Relaxed surfaces of Ba3In2Sn2 (Immm)

Miller indices refer to the conventional cell with roughly a = 4.8 Å, b = 5.2 Å, c = 21.4 Å. A slab's termination, or an adsorbate's site, needn't be the most stable one. Unless it was free, the lattice is the bulk crystal's, which may come from another functional.

A (001) slab (Ba3In2Sn2), relaxed in r2SCAN:
7
Lattice="4.7574 0 0 0 5.2867 0 0 0 23.6467" pbc="T T F"
Ba 2.379 0 7.941
Sn 0 2.643 8.763
In 2.379 2.643 10.43
Ba 0 0 11.823
In 2.379 2.643 13.217
Sn 0 2.643 14.884
Ba 2.379 0 15.706
